Relaxed crystal structures

HgSnBi2 (Pmmn), relaxed in r2SCAN+rVV10:
{"group": "Pmmn", "origin": 2, "cell": {"a": 3.323, "b": 6.172, "c": 11.335}, "sites": [["Hg", "2a", 0.25, 0.25, 0.1205], ["Sn", "2a", 0.25, 0.25, 0.6211], ["Bi", "2b", 0.25, 0.75, 0.1289], ["Bi", "2b", 0.25, 0.75, 0.6263]]}

HgSnAs2 (I-42d), relaxed in r2SCAN+rVV10:
{"group": "I-42d", "cell": {"a": 6.12, "c": 11.998}, "sites": [["Hg", "4a", 0, 0, 0], ["Sn", "4b", 0, 0, 0.5], ["As", "8d", 0.2527, 0.25, 0.125]]}

ZnSnAs2 (I-42d), relaxed in r2SCAN+rVV10:
{"group": "I-42d", "cell": {"a": 5.838, "c": 11.718}, "sites": [["Zn", "4a", 0, 0, 0], ["Sn", "4b", 0, 0, 0.5], ["As", "8d", 0.2261, 0.25, 0.125]]}

HgSnBi2 (Pmmn), relaxed in PBEsol:
{"group": "Pmmn", "origin": 2, "cell": {"a": 3.304, "b": 6.149, "c": 11.248}, "sites": [["Hg", "2a", 0.25, 0.25, 0.1166], ["Sn", "2a", 0.25, 0.25, 0.616], ["Bi", "2b", 0.25, 0.75, 0.1289], ["Bi", "2b", 0.25, 0.75, 0.6342]]}
